Relaxed crystal structures

Zr2B3Bi (P-3m1), relaxed in r2SCAN+rVV10:
{"group": "P-3m1", "cell": {"a": 3.228, "c": 19.434}, "sites": [["Zr", "2c", 0, 0, 0.0907], ["Zr", "2c", 0, 0, 0.2675], ["B", "2d", "1/3", "2/3", 0.0001], ["B", "2d", "1/3", "2/3", 0.1808], ["B", "2d", "1/3", "2/3", 0.8189], ["Bi", "2d", "1/3", "2/3", 0.4]]}

Zr2B3Bi (P-6m2), no spin, relaxed in r2SCAN+rVV10:
{"group": "P-6m2", "cell": {"a": 3.227, "c": 19.647}, "sites": [["Zr", "2g", 0, 0, 0.0897], ["Zr", "2g", 0, 0, 0.2647], ["B", "1c", "1/3", "2/3", 0], ["B", "1e", "2/3", "1/3", 0], ["B", "2h", "1/3", "2/3", 0.1788], ["B", "2i", "2/3", "1/3", 0.1792], ["Bi", "2h", "1/3", "2/3", 0.396]]}

KHf12B16Bi7 (P3m1), relaxed in r2SCAN+rVV10:
{"group": "P3m1", "cell": {"a": 6.406, "c": 16.442}, "sites": [["K", "1a", 0, 0, 0.0002], ["Hf", "1b", "1/3", "2/3", 0.2495], ["Hf", "1b", "1/3", "2/3", 0.4544], ["Hf", "1b", "1/3", "2/3", 0.661], ["Hf", "3d", 0.8332, 0.1668, 0.4545], ["Hf", "3d", 0.833, 0.167, 0.6611], ["Hf", "3d", 0.8348, 0.1652, 0.249], ["B", "1a", 0, 0, 0.3505], ["B", "1a", 0, 0, 0.56], ["B", "1c", "2/3", "1/3", 0.349], ["B", "1c", "2/3", "1/3", 0.5592], ["B", "3d", 0.1667, 0.8333, 0.3497], ["B", "3d", 0.1667, 0.8333, 0.5593], ["B", "3d", 0.5001, 0.4999, 0.3502], ["B", "3d", 0.5, 0.5, 0.56], ["Bi", "1c", "2/3", "1/3", 0.8159], ["Bi", "3d", 0.167, 0.833, 0.813], ["Bi", "3d", 0.5011, 0.4989, 0.0974]]}

CsHf12B16Bi7 (P3m1), relaxed in r2SCAN+rVV10:
{"group": "P3m1", "cell": {"a": 6.403, "c": 17.491}, "sites": [["Cs", "1a", 0, 0, -0.0007], ["Hf", "1b", "1/3", "2/3", 0.2716], ["Hf", "1b", "1/3", "2/3", 0.4643], ["Hf", "1b", "1/3", "2/3", 0.6587], ["Hf", "3d", 0.8332, 0.1668, 0.4645], ["Hf", "3d", 0.8331, 0.1669, 0.6588], ["Hf", "3d", 0.835, 0.165, 0.2713], ["B", "1a", 0, 0, 0.3667], ["B", "1a", 0, 0, 0.5636], ["B", "1c", "2/3", "1/3", 0.3652], ["B", "1c", "2/3", "1/3", 0.5629], ["B", "3d", 0.1667, 0.8333, 0.3659], ["B", "3d", 0.1667, 0.8333, 0.563], ["B", "3d", 0.5001, 0.4999, 0.3664], ["B", "3d", 0.5, 0.5, 0.5636], ["Bi", "1c", "2/3", "1/3", 0.8041], ["Bi", "3d", 0.1669, 0.8331, 0.8015], ["Bi", "3d", 0.5013, 0.4987, 0.1291]]}

CsHf12B16Bi7 (P3m1), relaxed in r2SCAN:
{"group": "P3m1", "cell": {"a": 6.419, "c": 17.855}, "sites": [["Cs", "1a", 0, 0, -0.0017], ["Hf", "1b", "1/3", "2/3", 0.2753], ["Hf", "1b", "1/3", "2/3", 0.4644], ["Hf", "1b", "1/3", "2/3", 0.655], ["Hf", "3d", 0.8332, 0.1668, 0.4645], ["Hf", "3d", 0.8331, 0.1669, 0.655], ["Hf", "3d", 0.835, 0.165, 0.2751], ["B", "1a", 0, 0, 0.3685], ["B", "1a", 0, 0, 0.5618], ["B", "1c", "2/3", "1/3", 0.3671], ["B", "1c", "2/3", "1/3", 0.5611], ["B", "3d", 0.1667, 0.8333, 0.3678], ["B", "3d", 0.1667, 0.8333, 0.5612], ["B", "3d", 0.5001, 0.4999, 0.3682], ["B", "3d", 0.5, 0.5, 0.5618], ["Bi", "1c", "2/3", "1/3", 0.7972], ["Bi", "3d", 0.1666, 0.8334, 0.7956], ["Bi", "3d", 0.5013, 0.4987, 0.1352]]}

RbHf12B16Bi7 (P3m1), relaxed in r2SCAN+rVV10:
{"group": "P3m1", "cell": {"a": 6.405, "c": 16.949}, "sites": [["Rb", "1a", 0, 0, 0.0002], ["Hf", "1b", "1/3", "2/3", 0.2617], ["Hf", "1b", "1/3", "2/3", 0.4605], ["Hf", "1b", "1/3", "2/3", 0.661], ["Hf", "3d", 0.8332, 0.1668, 0.4607], ["Hf", "3d", 0.833, 0.167, 0.6611], ["Hf", "3d", 0.8349, 0.1651, 0.2613], ["B", "1a", 0, 0, 0.3597], ["B", "1a", 0, 0, 0.563], ["B", "1c", "2/3", "1/3", 0.3583], ["B", "1c", "2/3", "1/3", 0.5622], ["B", "3d", 0.1667, 0.8333, 0.3589], ["B", "3d", 0.1667, 0.8333, 0.5623], ["B", "3d", 0.5001, 0.4999, 0.3595], ["B", "3d", 0.5, 0.5, 0.563], ["Bi", "1c", "2/3", "1/3", 0.8113], ["Bi", "3d", 0.167, 0.833, 0.8084], ["Bi", "3d", 0.5012, 0.4988, 0.1144]]}

Hf6TlB8Bi3 (P-6m2), relaxed in r2SCAN+rVV10:
{"group": "P-6m2", "cell": {"a": 3.223, "c": 30.048}, "sites": [["Bi", "1c", "1/3", "2/3", 0], ["Hf", "2g", 0, 0, 0.081], ["Hf", "2g", 0, 0, 0.1933], ["Hf", "2g", 0, 0, 0.3057], ["B", "2h", "1/3", "2/3", 0.1361], ["B", "2i", "2/3", "1/3", 0.1363], ["B", "2h", "1/3", "2/3", 0.2503], ["B", "2i", "2/3", "1/3", 0.2508], ["Bi", "2h", "1/3", "2/3", 0.3896], ["Tl", "1f", "2/3", "1/3", 0.5]]}

KHf12B16Bi7 (R3m), relaxed in r2SCAN+rVV10:
{"group": "R3m", "cell": {"a": 6.411, "c": 48.879}, "sites": [["K", "3a", 0, 0, 0.0005], ["Hf", "3a", 0, 0, 0.7492], ["Hf", "3a", 0, 0, 0.8181], ["Hf", "3a", 0, 0, 0.8874], ["Hf", "9b", 0.1668, 0.8332, 0.1514], ["Hf", "9b", 0.1671, 0.8329, 0.2208], ["Hf", "9b", 0.1652, 0.8348, 0.0824], ["B", "3a", 0, 0, 0.1165], ["B", "3a", 0, 0, 0.1869], ["B", "3a", 0, 0, 0.4493], ["B", "3a", 0, 0, 0.5199], ["B", "9b", 0.8333, 0.1667, 0.1161], ["B", "9b", 0.8334, 0.1666, 0.1866], ["B", "9b", 0.4998, 0.5002, 0.1164], ["B", "9b", 0.5, 0.5, 0.1869], ["Bi", "3a", 0, 0, 0.6063], ["Bi", "9b", 0.8342, 0.1658, 0.2719], ["Bi", "9b", 0.4989, 0.5011, 0.0315]]}

KHf12B16Bi7 (Pm), relaxed in r2SCAN+rVV10:
{"group": "Pm", "cell": {"a": 5.553, "b": 6.408, "c": 16.478, "beta": 96.58}, "sites": [["K", "1a", 0.0009, 0, -0.0003], ["Bi", "1b", 0.0419, 0.5, 0.0952], ["Bi", "2c", 0.5367, 0.2431, 0.097], ["Hf", "1a", 0.7474, 0, 0.2488], ["Hf", "1b", 0.7514, 0.5, 0.2483], ["Hf", "2c", 0.2456, 0.2484, 0.2476], ["Hf", "1a", 0.8176, 0, 0.4543], ["Hf", "1b", 0.8176, 0.5, 0.454], ["Hf", "2c", 0.3179, 0.25, 0.4543], ["Hf", "1a", 0.8881, 0, 0.6609], ["Hf", "1b", 0.8873, 0.5, 0.6612], ["Hf", "2c", 0.3886, 0.2505, 0.6613], ["B", "1a", 0.1164, 0, 0.3493], ["B", "1b", 0.115, 0.5, 0.3493], ["B", "2c", 0.6151, 0.2502, 0.3495], ["B", "1a", 0.4495, 0, 0.3488], ["B", "1b", 0.4472, 0.5, 0.348], ["B", "2c", 0.9486, 0.2501, 0.349], ["B", "1a", 0.1872, 0, 0.5602], ["B", "1b", 0.1868, 0.5, 0.56], ["B", "2c", 0.687, 0.25, 0.5601], ["B", "1a", 0.5202, 0, 0.5593], ["B", "1b", 0.5199, 0.5, 0.5592], ["B", "2c", 0.0202, 0.2501, 0.5593], ["Bi", "1a", 0.6043, 0, 0.8139], ["Bi", "1b", 0.6079, 0.5, 0.8175], ["Bi", "2c", 0.1075, 0.2512, 0.8142]]}
